Monoclinic Ti2Al2C3 from first principles

Ti2Al2C3 was modelled from Hf2V2C3 (C2/m; itself a constructed crystal) by replacing V by Al, then replacing Hf by Ti.

How was it computed?
r2SCAN: meta-GGA DFT (VASP), gave the structure
PBEsol: plane-wave DFT (Quantum ESPRESSO), relaxed for itself
RPA@r2SCAN: random-phase approximation (VASP), at the r2SCAN geometry
MACE-MPA-0: machine-learned potential, relaxed for itself

Computing times, on virtual CPUs of a shared Intel Xeon server
Method | k-points | One run
r2SCAN (VASP) | 12×12×7 | not given
PBEsol (Quantum ESPRESSO) | 12×12×7 | 2.8 min on 8 CPUs
OFR2 (VASP) | 12×12×7 | not given
RPA@r2SCAN (VASP) | n/a | not given
MACE-MPA-0 | n/a | under 1 s on 1 CPU
PBEsol+DMFT (w2dynamics) | 12×8×12 | not given
One run is the wall time to compute the 7-atom cell from scratch, at fixed geometry with those k-points, plus any analysis of its bands, orbitals and charges, which differs between methods. The RPA's time for a cell covers about twenty starts of its program, on the primitive cell and several k-meshes, which count as one run. DMFT's k-points and times are for primitive cells, which can have fewer atoms, and one run covers its bands and all the iterations of its loop.

The formation energy's elemental references include diamond-cubic C. The RPA's numerical error is about 5 meV per atom in a crystal with a clear gap and 15 in one without, or at times three times that, so it doesn't resolve smaller differences. The density of states is a broadened average over interpolated bands, and can be 20% or more from the value at the Fermi level itself.

Where are the atoms?
{"space_group": "C2/m (No. 12)", "abc_angstrom": [10.258, 3.092, 5.175], "angles": [90, 104.92, 90], "sites": [["C", "2a", 0, 0, 0], ["C", "4i", 0.2401, 0, 0.7443], ["Al", "4i", 0.1465, 0, 0.3523], ["Ti", "4i", 0.377, 0, 0.1175]]}

What is known of its stability?
At 0 K, MACE-MPA-0 finds no imaginary vibration in a supercell of 56 atoms.

What does the calculation predict?
Method | Formation energy (eV/atom) | Volume per atom (Å³) | Bulk modulus (GPa) | Density of states at E_F (states/eV per atom)
r2SCAN | −0.474 | 11.33 | n/a | 0.34
PBEsol | −0.355 | 11.16 | n/a | 0.38
RPA@r2SCAN | −0.392 | n/a | n/a | n/a
MACE-MPA-0 | −0.407 | 11.51 | 152 | n/a

It has no band gap in r2SCAN, and the states at the Fermi level are mainly Ti d. Dynamical mean-field theory (PBEsol+DMFT in w2dynamics; U = 3.7 eV and J = 0.57 eV on Ti d) describes the paramagnet at 600 K. Such results depend on U and J. The paramagnet is a Fermi liquid. It has a mass enhancement of 1.1 and no large unscreened d moment.